Relaxed crystal structures

CsNiF4 (P4/n), relaxed in r2SCAN+U:
{"group": "P4/n", "origin": 2, "cell": {"a": 7.71, "c": 6.297}, "sites": [["Cs", "2b", 0.25, 0.75, 0.5], ["Cs", "2c", 0.25, 0.25, 0.438], ["Ni", "4d", 0, 0, 0], ["F", "8g", 0.2353, -0.0035, 0.0488], ["F", "8g", -0.0319, -0.024, 0.2797]]}

K4Ni3F12 (I41/amd), relaxed in r2SCAN+U:
{"group": "I4_1/amd", "origin": 1, "cell": {"a": 8.046, "c": 15.927}, "sites": [["K", "16f", 0.2695, 0.25, 0.125], ["Ni", "4a", 0, 0, 0], ["Ni", "8e", 0, 0, 0.2439], ["F", "8e", 0, 0, 0.127], ["F", "8e", 0, 0, 0.3569], ["F", "16h", 0, 0.2536, 0.2457], ["F", "16h", 0, 0.2222, 0.7562]]}

K3Ni2F8 (Pmma), relaxed in r2SCAN+U:
{"group": "Pmma", "cell": {"a": 8.072, "b": 3.949, "c": 12.002}, "sites": [["K", "4j", -0.0167, 0.5, 0.1679], ["K", "2d", 0, 0.5, 0.5], ["Ni", "2e", 0.25, 0, 0.0025], ["Ni", "2e", 0.25, 0, 0.3311], ["F", "2a", 0, 0, 0], ["F", "2f", 0.25, 0.5, 0.011], ["F", "2e", 0.25, 0, 0.1752], ["F", "2e", 0.25, 0, 0.8417], ["F", "2f", 0.25, 0.5, 0.3302], ["F", "2e", 0.25, 0, 0.483], ["F", "4i", 0.027, 0, 0.332]]}

K3Ni2F8 (Pmma), relaxed in HSE06:
{"group": "Pmma", "cell": {"a": 8.158, "b": 3.964, "c": 12.209}, "sites": [["K", "4j", -0.0181, 0.5, 0.1668], ["K", "2d", 0, 0.5, 0.5], ["Ni", "2e", 0.25, 0, 0.0031], ["Ni", "2e", 0.25, 0, 0.33], ["F", "2a", 0, 0, 0], ["F", "2f", 0.25, 0.5, 0.0123], ["F", "2e", 0.25, 0, 0.178], ["F", "2e", 0.25, 0, 0.8445], ["F", "2f", 0.25, 0.5, 0.3301], ["F", "2e", 0.25, 0, 0.4782], ["F", "4i", 0.0311, 0, 0.3314]]}

K4Ni3F11 (Cmmm), relaxed in r2SCAN+U:
{"group": "Cmmm", "cell": {"a": 8.071, "b": 15.925, "c": 3.95}, "sites": [["K", "8q", 0.2667, 0.1234, 0.5], ["Ni", "2a", 0, 0, 0], ["Ni", "4i", 0, 0.2478, 0], ["F", "2d", 0, 0, 0.5], ["F", "4g", 0.2224, 0, 0], ["F", "4i", 0, 0.1186, 0], ["F", "4i", 0, 0.3687, 0], ["F", "4j", 0, 0.2417, 0.5], ["F", "4e", 0.25, 0.25, 0]]}

Rb3Ni2F8 (Pmma), relaxed in r2SCAN+U:
{"group": "Pmma", "cell": {"a": 8.288, "b": 4.022, "c": 12.473}, "sites": [["Rb", "4j", -0.0168, 0.5, 0.1665], ["Rb", "2d", 0, 0.5, 0.5], ["Ni", "2e", 0.25, 0, 0.0059], ["Ni", "2e", 0.25, 0, 0.3267], ["F", "2a", 0, 0, 0], ["F", "2f", 0.25, 0.5, 0.0143], ["F", "2e", 0.25, 0, 0.1756], ["F", "2e", 0.25, 0, 0.8514], ["F", "2f", 0.25, 0.5, 0.327], ["F", "2e", 0.25, 0, 0.4732], ["F", "4i", 0.0331, 0, 0.3289]]}

K3Ni2F8 (Amm2), relaxed in r2SCAN+U:
{"group": "Amm2", "cell": {"a": 5.674, "b": 5.674, "c": 44.946}, "sites": [["K", "2b", 0.5, 0, 0.9579], ["K", "2b", 0.5, 0, 0.045], ["K", "2b", 0.5, 0, 0.1327], ["K", "2b", 0.5, 0, 0.2205], ["K", "2b", 0.5, 0, 0.3098], ["K", "2b", 0.5, 0, 0.3966], ["K", "2a", 0, 0, 0.4578], ["K", "2a", 0, 0, 0.545], ["K", "2a", 0, 0, 0.6327], ["K", "2a", 0, 0, 0.7205], ["K", "2a", 0, 0, 0.8098], ["K", "2a", 0, 0, 0.8962], ["Ni", "2a", 0, 0, -0.0019], ["Ni", "2a", 0, 0, 0.0881], ["Ni", "2a", 0, 0, 0.2653], ["Ni", "2a", 0, 0, 0.355], ["Ni", "2b", 0.5, 0, 0.4996], ["Ni", "2b", 0.5, 0, 0.6772], ["Ni", "2b", 0.5, 0, 0.7665], ["Ni", "2b", 0.5, 0, 0.8553], ["F", "2a", 0, 0, 0.9542], ["F", "2a", 0, 0, 0.0473], ["F", "2a", 0, 0, 0.1274], ["F", "2a", 0, 0, 0.2229], ["F", "2a", 0, 0, 0.3101], ["F", "2a", 0, 0, 0.3994], ["F", "2b", 0.5, 0, 0.4551], ["F", "2b", 0.5, 0, 0.542], ["F", "2b", 0.5, 0, 0.638], ["F", "2b", 0.5, 0, 0.718], ["F", "2b", 0.5, 0, 0.8106], ["F", "2b", 0.5, 0, 0.8996], ["F", "8f", 0.246, 0.246, -0.0003], ["F", "8f", 0.2209, 0.2209, 0.0882], ["F", "8f", 0.2791, 0.2791, 0.1771], ["F", "8f", 0.2538, 0.2538, 0.2657], ["F", "8f", 0.2501, 0.25, 0.3545]]}

K3Ni2F8 (Cmmm), relaxed in r2SCAN+U:
{"group": "Cmmm", "cell": {"a": 8.104, "b": 23.877, "c": 3.952}, "sites": [["K", "8q", 0.2687, 0.0839, 0.5], ["K", "4f", 0.25, 0.25, 0.5], ["Ni", "2a", 0, 0, 0], ["Ni", "2b", 0.5, 0, 0], ["Ni", "4i", 0, 0.1652, 0], ["F", "4g", 0.2436, 0, 0], ["F", "2d", 0, 0, 0.5], ["F", "2c", 0.5, 0, 0.5], ["F", "4i", 0, 0.0866, 0], ["F", "4i", 0, 0.4183, 0], ["F", "4i", 0, 0.2415, 0], ["F", "4j", 0, 0.1648, 0.5], ["F", "8p", 0.2213, 0.1659, 0]]}
